Relaxed surfaces of ZnGa2Pt2 (P-3m1)

Miller indices refer to the conventional cell with roughly a = 4.2 Å, c = 5.1 Å. A slab's termination, or an adsorbate's site, needn't be the most stable one. Unless it was free, the lattice is the bulk crystal's, which may come from another functional.

A (01-11) slab (10 Ga, 10 Pt and 5 Zn atoms), relaxed in r2SCAN:
25
Lattice="4.2316 0 0 -2.1158 6.3681 0 0 0 28.1125" pbc="T T F"
Ga 2.116 3.683 7.475
Zn 0 0.129 7.836
Pt 0 5.014 7.764
Pt 2.116 1.436 8.552
Ga 0 2.832 9.024
Ga 0 5.641 10.2
Pt 0 0.668 10.617
Zn 2.116 2.134 11.03
Pt 0 3.544 11.53
Ga 2.116 4.994 12.043
Ga 0 1.33 13.113
Pt 2.116 2.78 13.55
Zn 0 4.218 14.056
Pt 2.116 5.656 14.563
Ga 2.116 0.738 14.999
Ga 2.116 3.442 16.069
Pt 0 4.891 16.583
Zn 2.116 6.301 17.082
Pt 2.116 1.4 17.495
Ga 0 2.795 17.913
Ga 0 5.603 19.088
Pt 0 0.631 19.56
Zn 2.116 1.939 20.276
Pt 0 3.422 20.348
Ga 2.116 4.753 20.638

A (0001) slab (6 Ga, 6 Pt and 3 Zn atoms), relaxed in r2SCAN:
15
Lattice="4.2316 0 0 -2.1158 3.6647 0 0 0 28.2708" pbc="T T F"
Ga 0 2.443 7.203
Pt 2.116 1.222 8.019
Zn 0 0 8.924
Pt 0 2.443 9.885
Ga 2.116 1.222 10.714
Ga 0 2.443 12.363
Pt 2.116 1.222 13.226
Zn 0 0 14.135
Pt 0 2.443 15.045
Ga 2.116 1.222 15.907
Ga 0 2.443 17.556
Pt 2.116 1.222 18.386
Zn 0 0 19.347
Pt 0 2.443 20.252
Ga 2.116 1.222 21.068

A (10-10) slab (8 Ga, 8 Pt and 4 Zn atoms), relaxed in r2SCAN with the first 7 atoms held:
20
Lattice="4.2316 0 0 0 5.208 0 0 0 27.6572" pbc="T T F"
Pt 0 0.897 11.996
Ga 0 3.391 11.996
Ga 2.116 1.817 13.218
Pt 2.116 4.311 13.218
Zn 0 0 14.439
Pt 2.116 0.897 15.661
Ga 2.116 3.391 15.661
Zn 0 0.468 7.119
Pt 2.116 0.819 8.343
Ga 2.116 3.317 8.408
Pt 0 4.286 9.49
Ga 0 1.792 9.612
Zn 2.116 5.145 10.778
Pt 0 4.282 16.886
Ga 0 1.796 16.952
Zn 2.116 0.036 18.061
Pt 0 0.87 19.399
Ga 0 3.399 19.395
Ga 2.116 1.797 20.425
Pt 2.116 4.298 20.373

A (02-21) slab (24 Ga, 24 Pt and 12 Zn atoms), relaxed in r2SCAN:
60
Lattice="4.2316 0 0 0 22.0836 0 0 0 24.5909" pbc="T T F"
Zn 0 0.604 6.914
Ga 2.116 3.703 7.494
Ga 0 14.726 7.557
Pt 2.116 1.235 8.019
Pt 0 12.296 8.149
Pt 0 4.892 8.183
Pt 2.116 15.91 8.163
Zn 2.116 6.312 8.641
Zn 0 17.323 8.677
Ga 2.116 13.458 8.791
Ga 0 2.52 8.905
Ga 0 9.715 8.89
Ga 2.116 20.75 9.003
Pt 2.116 10.939 9.641
Pt 0 22.005 9.646
Pt 0 7.366 9.685
Pt 2.116 18.382 9.707
Ga 2.116 8.612 10.529
Ga 0 19.644 10.547
Zn 2.116 1.153 10.591
Zn 0 12.167 10.642
Ga 0 4.853 10.715
Ga 2.116 15.857 10.685
Pt 0 2.451 11.435
Pt 2.116 13.488 11.385
Pt 2.116 6.084 11.453
Pt 0 17.109 11.454
Ga 2.116 3.743 12.316
Zn 0 7.37 12.281
Ga 2.116 10.966 12.268
Ga 0 14.767 12.323
Zn 2.116 18.363 12.31
Ga 0 21.99 12.275
Pt 2.116 8.623 13.137
Pt 0 19.649 13.138
Pt 2.116 1.197 13.156
Pt 0 12.244 13.206
Ga 0 9.875 13.906
Zn 2.116 13.565 13.949
Ga 2.116 20.879 13.876
Zn 0 2.496 14
Ga 2.116 6.089 14.044
Ga 0 17.121 14.062
Pt 2.116 3.727 14.945
Pt 0 7.351 14.884
Pt 0 14.793 14.949
Pt 2.116 18.367 14.906
Ga 0 4.983 15.588
Ga 2.116 1.129 15.686
Ga 2.116 16.017 15.701
Ga 0 12.275 15.8
Zn 2.116 8.409 15.914
Zn 0 19.42 15.95
Pt 0 9.822 16.428
Pt 2.116 13.437 16.442
Pt 2.116 20.84 16.408
Pt 0 2.414 16.572
Ga 2.116 11.007 17.034
Ga 0 22.03 17.097
Zn 2.116 3.045 17.676
